Relaxed crystal structures

LiCoN (Pnma), relaxed in r2SCAN:
{"group": "Pnma", "cell": {"a": 9.968, "b": 2.849, "c": 4.255}, "sites": [["Li", "4c", 0.0515, 0.25, 0.202], ["Co", "4c", 0.2181, 0.25, 0.7335], ["N", "4c", 0.358, 0.25, 0.439]]}

LiCoN (Pmma), relaxed in r2SCAN:
{"group": "Pmma", "cell": {"a": 4.2, "b": 3.444, "c": 4.431}, "sites": [["Li", "2e", 0.25, 0, 0.218], ["Co", "2f", 0.25, 0.5, 0.6878], ["N", "2e", 0.25, 0, 0.733]]}

LiNiN (P4/mmm), relaxed in r2SCAN:
{"group": "P4/mmm", "cell": {"a": 3.093, "c": 3.416}, "sites": [["Li", "1a", 0, 0, 0], ["Ni", "1d", 0.5, 0.5, 0.5], ["N", "1c", 0.5, 0.5, 0]]}

PrBeN (Cmcm), relaxed in r2SCAN:
{"group": "Cmcm", "cell": {"a": 3.701, "b": 13.602, "c": 3.759}, "sites": [["Pr", "4c", 0, 0.1546, 0.25], ["Be", "4c", 0, 0.451, 0.25], ["N", "4c", 0, 0.3354, 0.25]]}

TiTaN (Cmmm), relaxed in r2SCAN:
{"group": "Cmmm", "cell": {"a": 6.977, "b": 7.228, "c": 3.053}, "sites": [["Ta", "4i", 0, 0.2881, 0], ["Ti", "4h", 0.2041, 0, 0.5], ["N", "2a", 0, 0, 0], ["N", "2c", 0.5, 0, 0.5]]}

TiTaN (P2/m), relaxed in r2SCAN:
{"group": "P2/m", "cell": {"a": 4.794, "b": 2.979, "c": 5.334, "beta": 91.2}, "sites": [["Ta", "2m", 0.7611, 0, 0.3381], ["Ti", "2n", 0.2516, 0.5, 0.1562], ["N", "1a", 0, 0, 0], ["N", "1h", 0.5, 0.5, 0.5]]}
